Relaxed point defects in Sn2GeO6 (Pbcn)

Each is one defect in a periodic cell, named by the atoms that it adds and removes. Nearby atoms may have rearranged, and its site needn't be the most stable one. Unless it was free, the lattice is the bulk crystal's, which may come from another functional.

Sn in place of one O atom (Ge16O95Sn33, charge +2), loosely relaxed in r2SCAN+rVV10:
144
Lattice="0 0 -10.1514 9.1526 0 -5.0757 0 -16.7925 0" pbc="T T T"
Ge 9.099 -10.361 -14.288
Sn 6.899 -13.136 -13.97
Ge 6.872 -1.882 -13.953
O 5.636 -11.775 -13.145
O 5.758 -9.078 -13.136
O 5.841 -3.326 -13.123
O 5.702 -0.669 -13.146
O 5.835 -14.633 -13
O 5.626 -6.228 -13.003
O 7.909 -2.174 -12.386
O 7.899 -13.489 -12.265
O 8.12 -5.039 -12.257
O 8.035 -16.145 -12.24
O 8.01 -10.552 -12.158
O 8.037 -7.758 -12.208
Ge 6.864 -14.943 -11.432
Sn 4.554 -12.21 -11.434
Sn 9.135 -12.179 -11.408
Ge 4.576 -6.444 -11.443
Sn 2.289 -3.716 -11.41
Sn 6.867 -3.676 -11.414
Sn 4.574 -0.918 -11.422
Sn 6.665 -9.323 -11.338
Ge 9.152 -6.294 -11.337
O 1.127 -16.146 -10.619
O 5.694 -16.139 -10.613
O 1.255 -13.489 -10.618
O 5.84 -13.492 -10.612
O 1.069 -10.67 -10.633
O 5.708 -7.691 -10.594
O 1.066 -5.099 -10.565
O 5.614 -5.031 -10.62
O 1.161 -7.775 -10.53
O 5.552 -10.66 -10.439
O 1.249 -2.196 -10.446
O 5.826 -2.169 -10.442
O 3.32 -14.621 -9.871
O 7.91 -14.628 -9.876
O 3.585 -6.155 -9.857
O 8.069 -6.11 -9.826
O 3.527 -11.799 -9.73
O 8.135 -11.759 -9.697
O 7.943 -9.033 -9.705
O 3.327 -3.317 -9.721
O 7.899 -3.3 -9.71
O 3.451 -0.667 -9.699
O 8.037 -0.655 -9.699
O 3.299 -9.135 -9.606
Sn 0.005 -15.909 -8.891
Sn 4.566 -15.881 -8.89
Sn 2.256 -13.113 -8.884
Sn 6.867 -13.116 -8.912
Ge 4.569 -10.401 -8.907
Ge 9.137 -10.285 -8.899
Sn 2.413 -7.388 -8.882
Sn 6.872 -7.422 -8.877
Sn 0.009 -4.664 -8.895
Sn 4.614 -4.6 -8.896
Ge 2.291 -1.888 -8.888
Ge 6.871 -1.862 -8.882
Sn 9.13 -4.601 -8.816
O 0.95 -11.802 -8.084
O 5.689 -9.075 -8.142
O 1.123 -0.684 -8.072
O 5.705 -0.654 -8.073
O 5.662 -11.765 -8.047
O 1.268 -3.352 -8.049
O 5.848 -3.294 -8.036
O 1.253 -14.654 -7.924
O 5.825 -14.63 -7.918
O 1.024 -6.271 -7.898
O 5.659 -6.13 -7.934
O 3.559 -10.772 -7.397
O 8.131 -10.585 -7.345
O 3.336 -2.171 -7.325
O 7.923 -2.178 -7.321
O 3.457 -16.151 -7.162
O 8.04 -16.153 -7.168
O 3.328 -13.517 -7.201
O 7.893 -13.52 -7.215
O 7.983 -7.723 -7.172
O 3.551 -7.627 -7.166
O 3.558 -5.017 -7.19
Sn 0.458 -9.104 -7.124
O 8.123 -5.046 -7.116
Sn 6.809 -9.332 -6.454
Ge 6.876 -14.953 -6.362
Ge 2.296 -14.935 -6.363
Sn 4.613 -12.241 -6.358
Ge 9.145 -6.507 -6.313
Ge 4.64 -6.372 -6.344
Sn 2.311 -3.67 -6.339
Sn 6.879 -3.676 -6.334
Sn 0.01 -0.917 -6.341
Sn 4.586 -0.918 -6.35
Sn 2.931 -9.338 -6.229
O 5.71 -7.704 -5.599
O 1.129 -16.128 -5.537
O 5.705 -16.14 -5.537
O 1.277 -13.466 -5.541
O 5.86 -13.506 -5.505
O 5.492 -10.525 -5.456
O 1.052 -7.624 -5.513
O 1.037 -4.965 -5.461
O 5.638 -5.024 -5.485
O 0.989 -10.452 -5.448
O 1.27 -2.159 -5.369
O 5.839 -2.17 -5.371
O 3.345 -14.615 -4.798
O 7.922 -14.642 -4.796
O 8.064 -11.758 -4.771
O 7.838 -9.079 -4.751
O 3.535 -6.187 -4.773
O 3.521 -11.7 -4.684
O 8.127 -6.245 -4.74
O 3.336 -3.308 -4.633
O 7.904 -3.332 -4.623
O 3.465 -0.661 -4.623
O 8.038 -0.678 -4.627
O 3.528 -8.991 -4.417
Sn 6.802 -7.501 -3.878
Sn 0.007 -15.882 -3.813
Sn 4.58 -15.888 -3.812
Sn 2.304 -13.097 -3.844
Ge 4.635 -10.367 -3.759
Sn 2.25 -7.409 -3.79
Sn 4.576 -4.639 -3.797
Ge 2.305 -1.873 -3.8
O 1.068 -11.719 -3.059
O 1.175 -9.043 -3.028
O 1.27 -3.312 -2.956
O 1.134 -0.66 -2.999
O 1.247 -14.607 -2.856
O 1.004 -6.192 -2.809
O 3.587 -10.595 -2.207
O 3.33 -2.184 -2.232
O 3.454 -16.137 -2.091
O 3.319 -13.496 -2.144
O 3.533 -5.06 -2.114
O 3.39 -7.696 -2.046
Sn 0.022 -12.214 -1.397
Ge 2.284 -14.928 -1.283
Sn 2.303 -9.307 -1.302
Sn 0.018 -0.926 -1.276

Sn in place of one O atom (Ge16O95Sn33, charge +4), loosely relaxed in r2SCAN+rVV10:
144
Lattice="0 0 -10.1514 9.1526 0 -5.0757 0 -16.7925 0" pbc="T T T"
Ge 8.949 -10.524 -14.213
Ge 6.865 -1.876 -13.95
O 5.644 -11.771 -13.156
O 5.797 -9.08 -13.125
O 5.828 -3.32 -13.115
O 5.697 -0.658 -13.146
O 5.816 -14.64 -12.978
O 5.605 -6.224 -12.977
O 8.152 -10.446 -12.352
O 7.893 -2.165 -12.383
O 7.888 -13.438 -12.276
O 8.041 -16.122 -12.245
O 8.01 -7.732 -12.18
O 8.101 -5.021 -12.248
Ge 6.871 -14.95 -11.418
Sn 4.56 -12.22 -11.43
Sn 2.28 -9.297 -11.406
Ge 4.562 -6.436 -11.412
Sn 2.29 -3.705 -11.401
Sn 6.839 -3.664 -11.402
Sn 4.57 -0.915 -11.423
Sn 6.699 -9.291 -11.341
Ge 9.132 -6.241 -11.313
O 1.119 -16.131 -10.632
O 5.695 -16.129 -10.61
O 1.253 -13.459 -10.645
O 5.86 -13.473 -10.611
O 5.704 -7.699 -10.571
O 1.05 -5.086 -10.563
O 5.601 -5.038 -10.585
O 5.597 -10.654 -10.46
O 0.986 -10.618 -10.538
O 1.148 -7.766 -10.511
O 1.244 -2.19 -10.436
O 5.81 -2.161 -10.428
O 3.326 -14.605 -9.901
O 7.938 -14.59 -9.888
O 3.529 -11.768 -9.752
O 8.181 -11.67 -9.777
O 3.562 -6.168 -9.826
O 8.063 -6.109 -9.798
O 7.996 -9.025 -9.741
O 3.318 -3.322 -9.705
O 7.887 -3.287 -9.711
O 3.446 -0.655 -9.701
O 8.028 -0.642 -9.705
O 3.311 -9.116 -9.596
Sn 0.006 -15.915 -8.902
Sn 4.568 -15.877 -8.896
Sn 2.266 -13.107 -8.933
Sn 6.897 -13.08 -8.932
Ge 4.58 -10.368 -8.931
Sn 6.86 -7.411 -8.859
Sn 0.004 -4.645 -8.885
Sn 4.586 -4.613 -8.861
Ge 2.292 -1.882 -8.884
Ge 6.864 -1.857 -8.877
Sn 2.388 -7.393 -8.846
Sn 9.102 -4.572 -8.787
O 0.908 -11.732 -8.17
O 5.656 -11.74 -8.064
O 5.713 -9.084 -8.123
O 1.128 -0.669 -8.067
O 5.703 -0.647 -8.068
O 1.258 -3.341 -8.033
O 5.837 -3.315 -8.026
O 1.227 -14.604 -7.942
O 5.823 -14.595 -7.935
O 1.004 -6.26 -7.881
O 5.573 -6.212 -7.904
O 3.454 -10.805 -7.476
O 8.127 -10.584 -7.358
O 3.339 -2.187 -7.325
O 7.911 -2.189 -7.319
O 3.453 -16.14 -7.177
O 8.038 -16.148 -7.182
O 3.3 -13.506 -7.24
O 7.891 -13.49 -7.233
O 7.986 -7.739 -7.152
O 3.495 -5.1 -7.18
O 8.081 -5.07 -7.111
Sn 0.548 -8.914 -7.047
O 3.44 -7.8 -7.048
Ge 6.87 -14.968 -6.39
Ge 2.287 -14.94 -6.386
Sn 4.615 -12.287 -6.409
Sn 0.016 -12.169 -6.381
Sn 6.858 -9.317 -6.417
Sn 4.58 -0.924 -6.354
Ge 9.145 -6.488 -6.296
Ge 4.591 -6.426 -6.31
Sn 2.301 -3.676 -6.331
Sn 6.853 -3.686 -6.317
Sn 0.004 -0.92 -6.344
Sn 3.178 -9.571 -6.043
O 1.302 -13.417 -5.57
O 1.135 -10.335 -5.562
O 5.729 -7.732 -5.557
O 1.121 -16.106 -5.549
O 5.694 -16.134 -5.549
O 5.839 -13.514 -5.518
O 5.36 -10.41 -5.515
O 1.066 -7.613 -5.532
O 5.607 -5.053 -5.483
O 1.028 -4.961 -5.422
O 1.265 -2.154 -5.366
O 5.825 -2.172 -5.363
O 3.351 -14.59 -4.825
O 7.915 -14.648 -4.82
O 7.941 -11.798 -4.83
O 3.527 -6.207 -4.75
O 3.5 -11.63 -4.734
O 8.125 -6.248 -4.725
O 7.92 -9.115 -4.641
O 3.325 -3.314 -4.629
O 7.888 -3.334 -4.619
O 3.451 -0.655 -4.635
O 8.033 -0.675 -4.633
O 3.536 -8.948 -4.268
Sn 2.311 -13.094 -3.857
Sn 0.005 -15.885 -3.819
Sn 4.568 -15.899 -3.824
Sn 6.86 -13.204 -3.825
Ge 0.009 -10.248 -3.817
Sn 6.808 -7.455 -3.836
Sn 2.24 -7.376 -3.752
Sn 4.569 -4.631 -3.785
Ge 2.297 -1.869 -3.799
Ge 4.648 -10.352 -3.669
O 1.081 -11.68 -3.087
O 1.172 -9.029 -3.013
O 1.13 -0.649 -2.999
O 1.24 -14.583 -2.871
O 1.261 -3.3 -2.942
O 0.976 -6.185 -2.803
O 3.323 -13.481 -2.165
O 3.574 -10.599 -2.166
O 3.326 -2.178 -2.234
O 3.449 -16.131 -2.104
O 3.517 -5.065 -2.104
O 3.373 -7.692 -2.004
Sn 0.027 -12.194 -1.417
Ge 2.279 -14.937 -1.305
Sn 0.011 -0.933 -1.28

Sn in place of one O atom (Ge16O95Sn33, charge +6), loosely relaxed in r2SCAN+rVV10:
144
Lattice="0 0 -10.1514 9.1526 0 -5.0757 0 -16.7925 0" pbc="T T T"
Ge 8.919 -10.59 -14.133
Sn 9.123 -15.891 -13.973
O 5.734 -9.049 -13.215
O 5.848 -3.315 -13.144
O 5.695 -0.67 -13.141
O 5.758 -14.644 -12.952
O 5.682 -11.685 -13.047
O 5.617 -6.241 -13.021
O 7.907 -2.157 -12.418
O 7.83 -13.434 -12.278
O 8.19 -10.37 -12.341
O 8.086 -5.027 -12.338
O 8.012 -16.115 -12.246
O 8.119 -7.747 -12.193
Ge 4.576 -6.413 -11.465
Ge 2.284 -14.988 -11.414
Ge 6.838 -14.967 -11.406
Sn 4.523 -12.239 -11.388
Sn 6.509 -9.336 -11.417
Sn 6.874 -3.64 -11.443
Sn 4.565 -0.935 -11.424
Sn 9.143 -0.9 -11.433
O 1.106 -16.148 -10.602
O 5.68 -16.149 -10.607
O 1.226 -13.525 -10.555
O 5.814 -13.49 -10.584
O 1.128 -7.761 -10.556
O 5.697 -7.709 -10.574
O 1.086 -5.107 -10.594
O 5.662 -5.051 -10.647
O 0.916 -10.63 -10.494
O 1.228 -2.195 -10.465
O 5.533 -10.658 -10.385
O 5.806 -2.187 -10.437
O 3.308 -14.618 -9.856
O 7.908 -14.596 -9.884
O 8.137 -6.175 -9.864
O 3.618 -6.107 -9.89
O 7.987 -9.105 -9.809
O 3.308 -3.289 -9.758
O 3.428 -11.751 -9.724
O 8.121 -11.767 -9.718
O 7.888 -3.317 -9.729
O 3.431 -0.648 -9.724
O 8.015 -0.641 -9.721
O 3.221 -9.096 -9.546
Sn 2.379 -7.272 -8.978
Sn 0.006 -4.597 -8.952
Sn 4.636 -4.512 -8.968
Sn 4.557 -15.897 -8.896
Sn 9.139 -15.886 -8.886
Sn 2.236 -13.145 -8.876
Sn 6.821 -13.125 -8.889
Ge 4.46 -10.432 -8.888
Sn 6.854 -7.369 -8.889
Sn 9.149 -4.591 -8.863
Ge 2.263 -1.845 -8.917
Ge 6.872 -1.842 -8.895
O 0.922 -11.678 -8.077
O 1.25 -3.317 -8.079
O 1.105 -0.645 -8.082
O 5.7 -0.645 -8.079
O 5.551 -11.762 -8.047
O 5.655 -9.082 -7.988
O 1.009 -6.238 -7.968
O 5.633 -6.102 -7.957
O 5.85 -3.27 -8.043
O 1.173 -14.588 -7.877
O 5.782 -14.62 -7.912
O 7.935 -2.174 -7.355
O 3.317 -2.13 -7.368
O 8.122 -10.712 -7.35
O 3.441 -10.581 -7.305
O 3.551 -4.914 -7.252
O 3.44 -16.132 -7.177
O 8.02 -16.148 -7.174
O 3.247 -13.466 -7.181
O 7.851 -13.523 -7.215
O 8.015 -7.74 -7.217
O 3.419 -7.478 -7.199
O 8.124 -5.069 -7.171
Ge 2.281 -14.974 -6.351
Ge 6.838 -14.978 -6.372
Sn 9.151 -12.321 -6.395
Sn 4.533 -12.237 -6.354
Sn 7.099 -9.343 -6.396
Ge 0.009 -6.198 -6.357
Ge 4.589 -6.173 -6.402
Sn 2.29 -3.59 -6.373
Sn 6.897 -3.647 -6.368
Sn 4.579 -0.919 -6.367
Sn 0.002 -12.302 -6.313
Sn 4.158 -9.039 -6.298
Sn 0.277 -9.071 -6.224
O 5.699 -7.739 -5.648
O 1.234 -7.517 -5.607
O 1.105 -16.128 -5.533
O 5.683 -16.145 -5.536
O 1.294 -13.495 -5.486
O 5.8 -13.488 -5.533
O 5.527 -10.422 -5.482
O 5.669 -5.012 -5.485
O 1.044 -4.942 -5.519
O 1.077 -10.637 -5.363
O 5.826 -2.173 -5.387
O 1.235 -2.144 -5.371
O 3.349 -14.644 -4.803
O 7.872 -14.625 -4.802
O 7.908 -11.818 -4.773
O 3.581 -6.202 -4.792
O 8.121 -6.246 -4.8
O 3.315 -3.308 -4.666
O 7.899 -3.307 -4.667
O 3.443 -0.67 -4.651
O 3.618 -11.78 -4.582
O 8.004 -9.094 -4.579
O 8.016 -0.658 -4.643
O 3.424 -9.098 -4.472
Sn 4.558 -15.941 -3.814
Sn 2.332 -13.182 -3.803
Sn 6.759 -13.211 -3.808
Sn 2.344 -7.448 -3.766
Sn 6.854 -7.442 -3.849
Sn 4.57 -4.584 -3.809
Ge 2.282 -1.857 -3.814
Ge 6.858 -1.857 -3.826
Ge 0.08 -10.488 -3.727
Ge 4.538 -10.402 -3.68
O 1.148 -9.1 -3.024
O 1.268 -3.318 -2.98
O 1.121 -0.652 -3
O 1.11 -11.803 -2.943
O 1.023 -6.235 -2.875
O 1.228 -14.62 -2.812
O 3.336 -2.19 -2.27
O 3.44 -16.16 -2.092
O 3.298 -13.509 -2.086
O 3.557 -10.581 -2.12
O 3.526 -5.072 -2.147
O 3.403 -7.743 -2.013
Ge 0.024 -6.452 -1.29
Sn 2.293 -3.687 -1.292
Sn 0 -0.919 -1.281
Sn 2.224 -9.327 -1.238

Sn in place of one O atom (Ge16O95Sn33, charge +3, atomic moments summing to 0.8 μB), loosely relaxed in r2SCAN+rVV10:
144
Lattice="0 0 -10.1514 9.1526 0 -5.0757 0 -16.7925 0" pbc="T T T"
Ge 9.036 -10.452 -14.227
Ge 6.87 -1.88 -13.954
O 5.637 -11.776 -13.155
O 5.775 -9.082 -13.132
O 5.838 -3.327 -13.122
O 5.701 -0.667 -13.148
O 5.827 -14.639 -12.993
O 5.62 -6.23 -12.993
O 7.905 -2.172 -12.387
O 7.893 -13.468 -12.274
O 8.08 -10.504 -12.267
O 8.116 -5.03 -12.253
O 8.04 -16.136 -12.244
O 8.026 -7.747 -12.194
Ge 6.869 -14.947 -11.428
Sn 4.558 -12.218 -11.434
Sn 9.148 -12.181 -11.434
Ge 4.575 -6.446 -11.429
Sn 2.292 -3.713 -11.407
Sn 6.855 -3.669 -11.411
Sn 4.574 -0.918 -11.425
Sn 6.684 -9.317 -11.345
Ge 9.146 -6.265 -11.326
O 1.125 -16.141 -10.627
O 5.698 -16.136 -10.614
O 1.256 -13.477 -10.632
O 5.851 -13.484 -10.613
O 1.031 -10.648 -10.584
O 5.713 -7.7 -10.585
O 1.061 -5.098 -10.565
O 5.614 -5.039 -10.605
O 5.577 -10.662 -10.451
O 1.158 -7.775 -10.518
O 1.249 -2.196 -10.443
O 5.821 -2.167 -10.437
O 3.325 -14.617 -9.888
O 7.926 -14.609 -9.885
O 3.579 -6.163 -9.844
O 8.076 -6.12 -9.81
O 3.529 -11.785 -9.743
O 8.153 -11.715 -9.741
O 7.975 -9.034 -9.73
O 3.327 -3.322 -9.716
O 7.895 -3.299 -9.711
O 3.452 -0.664 -9.702
O 8.035 -0.652 -9.703
O 3.309 -9.13 -9.6
Sn 0.007 -15.912 -8.898
Sn 4.569 -15.881 -8.895
Sn 2.266 -13.115 -8.911
Sn 6.883 -13.099 -8.922
Ge 4.58 -10.388 -8.919
Ge 9.152 -10.272 -8.897
Sn 2.409 -7.394 -8.869
Sn 6.869 -7.428 -8.868
Sn 0.009 -4.656 -8.893
Sn 4.604 -4.608 -8.882
Ge 2.294 -1.887 -8.888
Ge 6.87 -1.862 -8.88
Sn 9.12 -4.589 -8.802
O 0.927 -11.772 -8.132
O 5.658 -11.756 -8.055
O 5.708 -9.086 -8.131
O 1.128 -0.68 -8.073
O 5.705 -0.653 -8.073
O 1.268 -3.353 -8.044
O 5.845 -3.307 -8.034
O 1.242 -14.63 -7.934
O 5.828 -14.617 -7.93
O 1.014 -6.275 -7.891
O 5.623 -6.173 -7.924
O 3.508 -10.795 -7.437
O 8.132 -10.588 -7.352
O 3.34 -2.181 -7.328
O 7.919 -2.186 -7.322
O 8.042 -16.152 -7.177
O 3.457 -16.146 -7.172
O 3.316 -13.509 -7.219
O 7.894 -13.505 -7.224
O 7.99 -7.738 -7.161
O 3.529 -5.063 -7.189
Sn 0.507 -9.009 -7.07
O 3.504 -7.709 -7.114
O 8.106 -5.063 -7.115
Ge 6.875 -14.961 -6.378
Ge 2.295 -14.937 -6.376
Sn 4.614 -12.257 -6.378
Sn 6.84 -9.329 -6.43
Sn 4.585 -0.921 -6.354
Ge 9.149 -6.504 -6.305
Ge 4.621 -6.403 -6.332
Sn 2.312 -3.674 -6.338
Sn 6.87 -3.683 -6.328
Sn 0.01 -0.918 -6.345
Sn 3.028 -9.453 -6.136
O 1.29 -13.441 -5.557
O 5.724 -7.721 -5.581
O 1.128 -16.118 -5.545
O 5.701 -16.139 -5.545
O 5.849 -13.509 -5.516
O 5.425 -10.468 -5.489
O 1.048 -10.404 -5.499
O 1.068 -7.629 -5.535
O 5.623 -5.04 -5.489
O 1.042 -4.97 -5.441
O 1.269 -2.161 -5.37
O 5.835 -2.173 -5.37
O 3.349 -14.604 -4.813
O 7.918 -14.647 -4.81
O 8.009 -11.778 -4.793
O 3.535 -6.201 -4.764
O 3.503 -11.661 -4.711
O 7.882 -9.104 -4.687
O 8.128 -6.249 -4.733
O 3.334 -3.314 -4.632
O 7.898 -3.336 -4.623
O 3.46 -0.661 -4.631
O 8.038 -0.678 -4.632
O 3.537 -8.969 -4.347
Sn 2.308 -13.097 -3.852
Sn 6.806 -7.485 -3.861
Sn 0.008 -15.884 -3.819
Sn 4.574 -15.895 -3.82
Sn 6.878 -13.171 -3.825
Sn 2.255 -7.397 -3.766
Sn 4.575 -4.638 -3.794
Ge 2.303 -1.874 -3.802
Ge 4.641 -10.364 -3.725
O 1.072 -11.703 -3.072
O 1.178 -9.04 -3.024
O 1.269 -3.31 -2.951
O 1.133 -0.658 -3.002
O 1.247 -14.599 -2.866
O 0.994 -6.193 -2.808
O 3.322 -13.491 -2.156
O 3.582 -10.601 -2.191
O 3.331 -2.185 -2.235
O 3.453 -16.137 -2.1
O 3.53 -5.067 -2.111
O 3.386 -7.699 -2.023
Sn 0.025 -12.207 -1.403
Ge 2.283 -14.935 -1.296
Sn 2.294 -9.308 -1.278
Sn 0.018 -0.93 -1.28
